Relaxed structures: P21/m MoTe2(001) on P63/mmc K3Sb(10-10)

3 cells of MoTe2(001) on 1 of K3Sb(10-10), with [100] along [1-210]; the film is strained by +1.9% and −4.8% in the plane and +2.5% along its normal. The learned potential PET-MAD placed the film on the substrate, for up to three pairs of terminations. DFT then relaxed up to 6 Å on each side of the interface, with the rest of the substrate held and the rest of the film rigid, and the same atoms of each slab alone.

The interface (30 K, 12 Mo, 10 Sb and 24 Te atoms), relaxed in r2SCAN+rVV10:
76
Lattice="6.0301 0 0 0 10.6928 0 0 0 53.76" pbc="T T F"
K 3.02 8.029 7.154
K 6.029 0.823 8.9
K 6.027 4.524 8.898
Sb 0.002 8.022 8.988
Sb 3.012 2.672 10.483
K 3.007 6.234 10.671
K 3.012 9.802 10.676
K 6.029 2.67 12.326
K 0 8.012 12.448
K 3.015 0.888 14.136
K 3.015 4.459 14.136
Sb 3.015 8.02 14.136
Sb 0 2.673 15.877
K 0 6.234 15.877
K 0 9.805 15.877
K 3.015 2.673 17.618
K 3.015 8.02 17.618
K 0 0.888 19.358
K 0 4.459 19.358
Sb 0 8.02 19.358
Sb 3.015 2.673 21.099
K 3.015 6.234 21.099
K 3.015 9.805 21.099
K 0 2.673 22.84
K 0 8.02 22.84
K 3.015 0.888 24.581
K 3.015 4.459 24.581
Sb 3.015 8.02 24.581
Sb 0 2.673 26.321
K 0 6.234 26.321
K 0 9.805 26.321
K 3.029 2.786 27.935
K 2.992 8.023 28.336
K 0.021 0.876 29.675
K 0.087 4.58 29.878
Sb 5.993 8.078 30.042
Sb 3.061 2.668 31.241
K 3.073 9.878 32.164
K 3.323 6.034 32.402
K 0.021 2.413 32.976
Te 1.835 0.824 35.416
Te 1.808 4.399 35.422
Te 1.814 7.966 35.372
Te 4.761 2.626 36.049
Te 4.78 6.177 35.954
Te 4.783 9.751 35.95
Mo 2.381 9.724 37.348
Mo 2.362 2.606 37.374
Mo 2.38 6.212 37.352
Mo 0.219 7.954 37.547
Mo 0.225 0.823 37.584
Mo 0.227 4.43 37.596
Te 3.848 0.823 38.969
Te 3.841 4.416 38.965
Te 3.865 7.965 38.959
Te 0.778 2.62 39.548
Te 0.798 6.204 39.539
Te 0.797 9.729 39.526
Te 3.683 2.628 42.588
Te 3.683 6.192 42.588
Te 3.683 9.757 42.588
Te 0.688 0.841 43.147
Te 0.688 4.405 43.147
Te 0.688 7.969 43.147
Mo 3.089 0.842 44.555
Mo 3.089 4.407 44.555
Mo 3.089 7.971 44.555
Mo 5.273 2.622 44.766
Mo 5.273 6.186 44.766
Mo 5.273 9.751 44.766
Te 1.642 2.623 46.193
Te 1.642 6.188 46.193
Te 1.642 9.752 46.193
Te 4.679 0.842 46.734
Te 4.679 4.406 46.734
Te 4.679 7.97 46.734

The strained slab of P21/m MoTe2(001) alone (12 Mo and 24 Te atoms), relaxed in r2SCAN+rVV10:
36
Lattice="6.0301 0 0 0 10.6928 0 0 0 25.6" pbc="T T F"
Te 1.733 0.848 7.075
Te 1.734 4.413 7.074
Te 1.729 7.977 7.077
Te 4.709 2.63 7.655
Te 4.707 6.195 7.654
Te 4.707 9.758 7.654
Mo 2.304 2.631 9.028
Mo 2.305 6.192 9.031
Mo 2.304 9.76 9.031
Mo 0.144 0.845 9.257
Mo 0.144 4.416 9.256
Mo 0.142 7.977 9.259
Te 3.771 0.849 10.623
Te 3.772 4.412 10.623
Te 3.77 7.977 10.626
Te 0.717 2.63 11.212
Te 0.717 6.194 11.216
Te 0.716 9.759 11.217
Te 3.489 2.634 14.278
Te 3.489 6.198 14.278
Te 3.489 9.762 14.278
Te 0.494 0.847 14.837
Te 0.494 4.411 14.837
Te 0.494 7.975 14.837
Mo 2.896 0.848 16.246
Mo 2.896 4.412 16.246
Mo 2.896 7.976 16.246
Mo 5.08 2.628 16.456
Mo 5.08 6.192 16.456
Mo 5.08 9.756 16.456
Te 1.448 2.629 17.883
Te 1.448 6.193 17.883
Te 1.448 9.757 17.883
Te 4.485 0.847 18.424
Te 4.485 4.412 18.424
Te 4.485 7.976 18.424

The interface (30 K, 12 Mo, 10 Sb and 24 Te atoms), relaxed in r2SCAN+rVV10:
76
Lattice="6.0301 0 0 0 10.6928 0 0 0 53.76" pbc="T T F"
K 3.02 8.029 7.13
K 6.029 0.823 8.876
K 6.027 4.524 8.873
Sb 0.002 8.022 8.964
Sb 3.012 2.672 10.458
K 3.007 6.234 10.646
K 3.012 9.802 10.651
K 6.029 2.67 12.302
K 0 8.012 12.423
K 3.015 0.888 14.111
K 3.015 4.459 14.111
Sb 3.015 8.02 14.111
Sb 0 2.673 15.852
K 0 6.234 15.852
K 0 9.805 15.852
K 3.015 2.673 17.593
K 3.015 8.02 17.593
K 0 0.888 19.334
K 0 4.459 19.334
Sb 0 8.02 19.334
Sb 3.015 2.673 21.074
K 3.015 6.234 21.074
K 3.015 9.805 21.074
K 0 2.673 22.815
K 0 8.02 22.815
K 3.015 0.888 24.556
K 3.015 4.459 24.556
Sb 3.015 8.02 24.556
Sb 0 2.673 26.297
K 0 6.234 26.297
K 0 9.805 26.297
K 2.997 2.729 27.913
K 3.035 8.01 28.319
K 5.994 0.86 29.696
K 5.94 4.559 29.8
Sb 0.031 8.057 30.027
Sb 2.951 2.684 31.224
K 2.927 9.92 32.178
K 2.722 6.069 32.343
K 5.988 2.569 32.981
Te 4.196 0.862 35.425
Te 4.207 4.434 35.416
Te 4.205 7.996 35.38
Te 1.239 6.208 35.956
Te 1.237 9.783 35.955
Te 1.258 2.652 36.054
Mo 3.657 2.656 37.377
Mo 3.64 6.227 37.351
Mo 3.639 9.758 37.354
Mo 5.794 0.849 37.595
Mo 5.795 4.456 37.594
Mo 5.798 7.996 37.553
Te 2.175 0.856 38.971
Te 2.175 4.448 38.974
Te 2.156 7.996 38.957
Te 5.215 6.235 39.537
Te 5.216 9.76 39.536
Te 5.237 2.652 39.552
Te 2.097 2.655 42.597
Te 2.097 6.219 42.597
Te 2.097 9.783 42.597
Te 5.08 0.872 43.15
Te 5.08 4.437 43.15
Te 5.08 8.001 43.15
Mo 2.686 0.87 44.567
Mo 2.686 4.434 44.567
Mo 2.686 7.999 44.567
Mo 0.501 2.649 44.769
Mo 0.501 6.213 44.769
Mo 0.501 9.777 44.769
Te 4.133 2.648 46.204
Te 4.133 6.213 46.204
Te 4.133 9.777 46.204
Te 1.091 0.869 46.739
Te 1.091 4.433 46.739
Te 1.091 7.997 46.739

The strained slab of P21/m MoTe2(001) alone (12 Mo and 24 Te atoms), relaxed in r2SCAN+rVV10:
36
Lattice="6.0301 0 0 0 10.6928 0 0 0 25.6" pbc="T T F"
Te 4.002 0.877 7.074
Te 3.997 4.445 7.077
Te 3.996 8.011 7.07
Te 1.019 9.791 7.65
Te 1.02 2.66 7.655
Te 1.017 6.229 7.655
Mo 3.423 2.655 9.026
Mo 3.424 6.237 9.024
Mo 3.423 9.787 9.027
Mo 5.585 0.873 9.26
Mo 5.582 4.443 9.259
Mo 5.583 8.018 9.256
Te 1.958 0.878 10.624
Te 1.958 4.445 10.617
Te 1.958 8.01 10.623
Te 4.998 2.661 11.214
Te 5 6.229 11.211
Te 5.001 9.791 11.217
Te 1.723 2.664 14.285
Te 1.723 6.228 14.285
Te 1.723 9.792 14.285
Te 4.705 0.881 14.838
Te 4.705 4.446 14.838
Te 4.705 8.01 14.838
Mo 2.311 0.879 16.255
Mo 2.311 4.444 16.255
Mo 2.311 8.008 16.255
Mo 0.127 2.658 16.457
Mo 0.127 6.222 16.457
Mo 0.127 9.786 16.457
Te 3.759 2.658 17.892
Te 3.759 6.222 17.892
Te 3.759 9.786 17.892
Te 0.717 0.878 18.427
Te 0.717 4.442 18.427
Te 0.717 8.006 18.427
